Relaxed structures: Ba0.5Ca0.5HfO3/KNbO3 on Ba0.5Ca0.5HfO3(001)

Each layer is strained to the substrate's lattice, and an alloy is one ordered cell. In a superlattice, the layers' middles were held while the interfaces relaxed.

Bulk Ba0.5Ca0.5HfO3, strained in its (001) plane, started from a⁻a⁻c⁻ tilts (Ba0.5Ca0.5HfO3), relaxed in r2SCAN:
{"group": "P2/c", "cell": {"a": 5.774, "b": 5.774, "c": 8.249, "beta": 90.03}, "sites": [["Ba", "2f", 0.5, 0.4994, 0.25], ["Ca", "2e", 0, 0.0111, 0.75], ["Hf", "2c", 0, 0.5, 0], ["Hf", "2d", 0.5, 0, 0], ["O", "2e", 0, 0.4306, 0.75], ["O", "2f", 0.5, 0.04, 0.75], ["O", "4g", 0.2056, 0.2065, 0.0308], ["O", "4g", 0.2828, 0.2833, 0.4791]]}

Bulk KNbO3, strained in its (001) plane, started from a⁻a⁻c⁻ tilts (KNbO3), relaxed in r2SCAN:
{"group": "P4/mmm", "cell": {"a": 4.083, "c": 3.965}, "sites": [["K", "1d", 0.5, 0.5, 0.5], ["Nb", "1a", 0, 0, 0], ["O", "1b", 0, 0, 0.5], ["O", "2f", 0, 0.5, 0]]}

A superlattice of the two layers (5 Ba, 6 Ca, 11 Hf, 13 K, 13 Nb and 72 O atoms), relaxed in r2SCAN:
120
Lattice="5.774 0 0 0 5.774 0 0 0 48.3979" pbc="T T T"
Nb 2.866 2.841 0.002
Hf 0.001 5.743 0.025
O 4.319 1.515 0.135
O 1.448 4.276 0.138
O 4.332 4.265 0.277
O 2.61 2.747 2.04
Ca 0.09 2.769 1.992
Ba 2.911 5.737 2.036
O 0.148 0.323 2.069
O 4.614 4.05 3.727
O 4.128 1.222 4.118
Hf 2.907 2.889 4.115
O 1.666 4.532 4.112
Hf 5.77 5.756 4.116
O 1.208 1.685 4.459
Ba 2.826 0.061 6.172
Ca 5.694 2.968 6.152
O 3.266 3.07 6.166
O 5.592 5.395 6.171
O 1.202 1.685 7.837
Hf 0 0 8.227
O 4.138 1.25 8.229
Hf 2.887 2.887 8.227
O 1.636 4.524 8.226
O 4.572 4.089 8.618
O 0.188 0.374 10.284
O 2.512 2.701 10.284
Ca 0.085 2.801 10.284
Ba 2.945 5.716 10.284
O 4.572 4.089 11.951
Hf 0 0 12.341
O 4.138 1.25 12.34
Hf 2.887 2.887 12.341
O 1.636 4.524 12.342
O 1.202 1.685 12.732
Ba 2.829 0.058 14.398
Ca 5.689 2.973 14.398
O 3.262 3.073 14.398
O 5.586 5.4 14.398
O 1.205 1.687 16.071
Hf 5.771 0.007 16.464
O 4.129 1.249 16.452
Hf 2.886 2.891 16.464
O 1.642 4.535 16.473
O 4.573 4.093 16.874
O 0.155 0.387 18.531
O 2.528 2.704 18.533
Ba 2.948 5.725 18.548
Ca 0.072 2.827 18.597
O 4.555 4.103 20.323
O 1.594 4.538 20.531
Hf 5.767 0.045 20.584
O 4.131 1.305 20.617
Hf 2.819 2.89 20.586
O 1.116 1.769 20.924
Ca 5.525 3.012 22.463
K 2.797 0.027 22.616
O 3.147 3.037 22.683
O 5.704 5.483 22.664
O 1.467 1.482 24.451
O 4.426 1.463 24.511
Nb 2.704 2.897 24.581
O 1.439 4.274 24.588
Nb 5.585 5.759 24.589
O 4.342 4.37 24.722
O 0.079 0.04 26.585
K 2.785 0 26.584
O 2.913 2.826 26.567
K 5.679 2.876 26.591
O 4.368 4.357 28.538
O 4.365 1.41 28.57
O 1.48 1.467 28.588
Nb 2.7 2.877 28.562
O 1.484 4.293 28.553
Nb 5.588 5.773 28.557
O 2.918 2.891 30.549
K 5.727 2.887 30.573
O 0.024 5.764 30.551
K 2.841 5.769 30.574
Nb 0 0 32.538
O 1.443 1.444 32.537
O 4.33 1.443 32.539
Nb 2.887 2.887 32.538
O 1.444 4.331 32.537
O 4.331 4.33 32.539
O 0.001 0 34.52
K 2.887 0.001 34.52
K 0 2.888 34.52
O 2.886 2.887 34.52
Nb 0 0 36.503
O 1.443 1.444 36.504
O 4.33 1.443 36.502
Nb 2.887 2.887 36.503
O 1.444 4.331 36.504
O 4.331 4.33 36.502
O 5.773 0 38.485
K 0 2.886 38.485
O 2.888 2.887 38.485
K 2.887 5.773 38.485
Nb 5.584 0.002 40.481
O 4.361 1.419 40.471
O 1.478 1.475 40.462
Nb 2.699 2.888 40.465
O 1.478 4.301 40.468
O 4.361 4.359 40.477
O 0.061 0.013 42.438
K 2.78 0.006 42.446
K 5.672 2.887 42.446
O 2.917 2.881 42.455
O 4.347 1.422 44.427
Nb 2.697 2.895 44.414
O 1.469 4.301 44.427
O 4.344 4.359 44.392
Nb 5.567 5.773 44.437
O 1.476 1.484 44.46
K 5.716 2.878 46.416
O 2.949 2.952 46.44
O 5.761 5.741 46.367
K 2.817 5.764 46.399
O 1.492 1.469 48.336
